Relaxed structures: F-43m BeTe(110) on P42/mnm SnO2(100)

2 cells of BeTe(110) on 3 of SnO2(100), with [001] along [01-1]; the film is strained by +3.1% and −1.7% in the plane and −0.3% along its normal. The learned potential PET-MAD placed the film on the substrate, for up to three pairs of terminations. DFT then relaxed up to 6 Å on each side of the interface, with the rest of the substrate held and the rest of the film rigid, and the same atoms of each slab alone.

The interface (20 Be, 48 O, 24 Sn and 20 Te atoms), relaxed in r2SCAN+rVV10:
112
Lattice="3.2048 4.7519 0 -6.4097 4.7519 0 0 0 51.2" pbc="T T F"
O -0.001 1.725 6.505
O -3.206 6.477 6.505
O -0.001 6.477 6.505
Sn -1.603 2.321 7.54
Sn -4.808 7.073 7.54
Sn -1.603 7.073 7.54
O -3.205 3.425 8.399
O 0 3.425 8.399
O -3.205 8.177 8.399
O -4.809 5.725 9.057
O -1.604 5.725 9.057
O 1.601 5.725 9.057
Sn -0.001 0.005 9.941
Sn -3.206 4.757 9.941
Sn -0.001 4.757 9.941
O -4.809 3.822 10.849
O -1.604 3.822 10.849
O 1.601 3.822 10.849
O 0 1.451 11.401
O -3.205 6.203 11.401
O 0 6.203 11.401
Sn -1.602 2.376 12.313
Sn 1.602 2.376 12.313
Sn -1.602 7.128 12.313
O -3.205 3.299 13.237
O 0 3.3 13.237
O -3.205 8.052 13.237
O -4.807 5.676 13.766
O -1.602 5.676 13.766
O 1.602 5.676 13.766
Sn 0 0 14.689
Sn -3.205 4.752 14.689
Sn 0 4.752 14.689
O -4.807 3.828 15.613
O -1.602 3.828 15.613
O 1.602 3.828 15.613
O 0 1.452 16.142
O -3.205 6.204 16.142
O 0 6.204 16.142
Sn -1.602 2.376 17.065
Sn 1.602 2.376 17.065
Sn -1.602 7.128 17.065
O -3.205 3.299 17.989
O 0 3.3 17.989
O -3.205 8.052 17.989
O -4.807 5.676 18.518
O -1.602 5.676 18.518
O 1.602 5.676 18.518
Sn 0 0 19.441
Sn -3.205 4.752 19.441
Sn 0 4.752 19.441
O 1.596 3.831 20.343
O -4.8 3.812 20.374
O -1.6 3.853 20.375
O -0.013 1.476 20.891
O -3.215 6.185 20.879
O 0.025 6.199 20.918
Sn -1.589 2.447 21.834
Sn 1.592 2.384 21.781
Sn -1.604 7.051 21.826
O -3.201 8.058 22.612
O -3.226 3.233 22.821
O 0.029 3.363 22.781
O 1.684 5.74 23.241
O -1.685 5.53 23.28
O -4.792 5.787 23.306
Sn -3.161 9.459 24.032
Sn 0.076 4.891 24.205
Sn -3.333 4.666 24.31
O -4.988 3.816 25.077
O 1.754 4.029 25.143
O -0.095 6.27 25.564
Be 1.715 3.407 26.539
Te -0.687 3.277 26.724
Be -0.848 5.853 26.77
Te -3.364 5.998 26.805
Be -4.405 4.603 28.601
Te 2.757 4.575 28.583
Be -1.262 2.128 28.772
Te -0.422 7.03 28.824
Be 2.02 3.417 30.626
Te -3.669 5.8 30.646
Te -0.407 3.422 30.661
Be -1.25 5.763 30.695
Be -1.216 2.214 32.644
Be -4.421 4.59 32.644
Te 2.767 4.605 32.644
Te -0.438 6.981 32.644
Te -0.438 3.417 34.634
Be 1.988 3.402 34.635
Te -3.643 5.793 34.634
Be -1.216 5.778 34.635
Be -1.216 2.214 36.626
Be -4.421 4.59 36.626
Te 2.767 4.605 36.625
Te -0.438 6.981 36.625
Te -0.438 3.417 38.616
Be 1.988 3.402 38.616
Te -3.643 5.793 38.616
Be -1.216 5.778 38.616
Be -1.224 2.205 40.58
Be -4.429 4.581 40.58
Te 2.759 4.596 40.602
Te -0.446 6.972 40.602
Te -0.439 3.425 42.563
Be 1.99 3.415 42.64
Te -3.644 5.801 42.563
Be -1.215 5.791 42.64
Be -1.458 1.879 44.063
Be -4.663 4.255 44.063
Te 2.694 4.536 44.701
Te -0.511 6.912 44.701

The strained slab of F-43m BeTe(110) alone (20 Be and 20 Te atoms), relaxed in r2SCAN+rVV10:
40
Lattice="3.2048 4.7519 0 -6.4097 4.7519 0 0 0 32" pbc="T T F"
Te -0.484 3.362 6.93
Te -3.688 5.739 6.931
Be 1.776 3.081 7.565
Be -1.429 5.456 7.566
Be -1.186 2.24 8.99
Be -4.391 4.615 8.991
Te 2.795 4.627 9.061
Te -0.41 7.002 9.063
Te -0.415 3.426 11.026
Be 2.011 3.412 11.047
Te -3.621 5.801 11.026
Be -1.194 5.787 11.048
Be -1.188 2.23 13.013
Be -4.393 4.606 13.013
Te 2.795 4.621 13.013
Te -0.41 6.997 13.013
Te -0.41 3.433 15.003
Be 2.017 3.418 15.004
Te -3.614 5.809 15.003
Be -1.188 5.794 15.004
Be -1.188 2.23 16.994
Be -4.393 4.606 16.994
Te 2.795 4.621 16.994
Te -0.41 6.997 16.994
Te -0.41 3.433 18.985
Be 2.017 3.418 18.985
Te -3.614 5.809 18.985
Be -1.188 5.794 18.985
Be -1.196 2.22 20.949
Be -4.401 4.596 20.949
Te 2.787 4.611 20.971
Te -0.417 6.987 20.971
Te -0.411 3.44 22.932
Te -3.616 5.816 22.932
Be 2.018 3.43 23.009
Be -1.187 5.806 23.009
Be -1.429 1.895 24.432
Be -4.634 4.271 24.432
Te 2.722 4.552 25.07
Te -0.483 6.928 25.07
